Relaxed structures from a DFT study of the reaction Al(CH3)* → Al* + CH3* on Al/Sc-terminated Al3Sc(111) precovered with 9.5 C per nm²

They can include metastable forms and reference structures, such as a clean host or a free molecule. Learned potentials proposed many of the starting structures, and made any amorphous part.

A slab (Al48C11Sc16), relaxed in rev-vdW-DF2 with the first 32 atoms held:
75
Lattice="11.5808 0 0 -5.7904 10.0292 0 0 0 25" pbc="T T F"
Sc 0 0 6
Al 2.895 0 6
Sc 5.79 0 6
Al 8.686 0 6
Al -1.448 2.507 6
Al 1.448 2.507 6
Al 4.343 2.507 6
Al 7.238 2.507 6
Sc -2.895 5.015 6
Al 0 5.015 6
Sc 2.895 5.015 6
Al 5.79 5.015 6
Al -4.343 7.522 6
Al -1.448 7.522 6
Al 1.448 7.522 6
Al 4.343 7.522 6
Al 1.448 0.836 8.364
Al 4.343 0.836 8.364
Al 7.238 0.836 8.364
Al 10.133 0.836 8.364
Sc 0 3.343 8.364
Al 2.895 3.343 8.364
Sc 5.79 3.343 8.364
Al 8.686 3.343 8.364
Al -1.448 5.85 8.364
Al 1.448 5.85 8.364
Al 4.343 5.85 8.364
Al 7.238 5.85 8.364
Sc -2.895 8.358 8.364
Al 0 8.358 8.364
Sc 2.895 8.358 8.364
Al 5.79 8.358 8.364
Al 5.678 1.657 10.643
Al 1.605 4.251 10.649
Al 2.946 6.763 10.571
Al -2.866 6.719 10.744
Al -4.472 9.162 10.653
Al -1.388 9.195 10.699
Al 1.313 9.3 10.686
Sc 8.716 1.55 10.768
Sc 2.883 1.591 10.829
Al 0.054 1.71 10.792
Al 7.182 4.125 10.753
Al -1.535 4.195 10.823
Sc 0.12 6.659 10.768
Al 4.369 4.144 10.862
Al 4.346 9.091 11.006
Sc 5.806 6.611 11.192
C 10.396 0.789 12.097
C 8.448 3.301 12.137
C -1.527 5.845 12.08
C 3.811 7.517 12.294
C 7.372 0.067 12.722
Al -3.15 9.56 12.783
Al 1.642 3.002 12.876
Al 1.91 8.152 12.908
Sc 2.797 5.606 13.038
Al 9.908 2.51 13.205
Sc 8.309 5.241 13.178
C 2.747 1.418 13.341
Al 7.375 2.017 13.349
Al -0.06 4.95 13.259
Al -0.944 7.386 13.287
Sc 5.027 0.503 13.456
Al 5.569 4.577 13.464
C 0.882 6.647 13.467
Al 9.225 0.106 13.647
Sc 0.396 0.832 13.722
C 6.459 6.342 13.79
Al 5.105 7.842 13.785
C -0.007 3.106 13.888
C 5.687 2.621 13.963
Al 3.795 2.892 14.173
C -2.155 8.562 14.156
Al -3.961 7.846 14.467
